Crystal record: Zn3Ga2Te4Se2 (P1)

Zn3Ga2Te4Se2 was derived from Zn3Ga2Se6 (R3; itself a constructed crystal) by replacing 66.7% of the Se by Te in an ordered pattern.

The geometry is from HSE06 (VASP, 450 eV cutoff). Values from r2SCAN (VASP) and the machine-learned potential SevenNet-l3i5 follow a separate relaxation.

Computing times, on virtual CPUs of a shared AMD EPYC server
Method | k-points | One run
HSE06 (VASP) | 2×2×2 | not given
r2SCAN (VASP) | 5×5×5 | not given
GLLB-SC (GPAW) | 5×5×5 | 3.2 min on 8 CPUs
TASK (GPAW) | 5×5×5 | 13 min on 8 CPUs
r2SCAN50 (VASP) | 3×3×3 | not given
SevenNet-l3i5 | n/a | 1.6 s on 1 CPU
One run is the wall time to compute the 11-atom cell from scratch, at fixed geometry with those k-points, plus any analysis of its bands, orbitals and charges, which differs between methods. Semilocal runs correct the energies, forces and stresses of HSE06 (VASP) for a coarse k-mesh, and a single run's time leaves them out.

Spin-orbit coupling is left out of the properties listed below, though the crystal holds Te. The HSE06 k-mesh is coarse, which can put its gap about 0.1 eV off.

Property | Method and value
Band gap (eV) | HSE06 gives 1.91, r2SCAN gives 1.44
Formation energy (eV/atom) | HSE06 gives −0.602, r2SCAN gives −0.575, SevenNet-l3i5 gives −0.480
Volume per atom (Å³) | HSE06 gives 28.59, r2SCAN gives 28.26, SevenNet-l3i5 gives 29.37
Bulk modulus (GPa) | SevenNet-l3i5 gives 32

In HSE06 the gap is direct; the valence edge is mainly Te p and Se p; the conduction edge is mainly Ga s and Te p. r2SCAN50 typically makes a semiconductor's gap 2.2 eV too wide. The hybrid r2SCAN50 in the program VASP disagrees on the band gap, giving 4.10 eV. PBEsol in the program VASP disagrees on the band gap, giving 0.92 eV.

At 0 K, SevenNet-l3i5 finds no imaginary vibration at the zone centre. Its HSE06 energy of mixing from Zn3Ga2Se6 and Zn3Ga2Te6 in the R3 structure is +5 meV/atom.

The crystal is triclinic (P1). Its primitive cell in POSCAR format:
Zn3Ga2Te4Se2
1.0
-6.8887 -3.5835 2.1273
-6.917 3.6564 2.161
-6.8637 0.0072 -4.1606
Zn Ga Te Se
3 2 4 2
Direct
0.3006 0.6975 0.9899
0.7057 0.9941 0.3064
0.9977 0.2975 0.7043
0.8451 0.8272 0.8361
0.4867 0.5084 0.5115
0.7117 0.702 0.7111
0.3718 0.3747 0.3746
0.8831 0.2064 0.5268
0.5253 0.8901 0.2069
0.0539 0.0408 0.0484
0.2054 0.5482 0.8711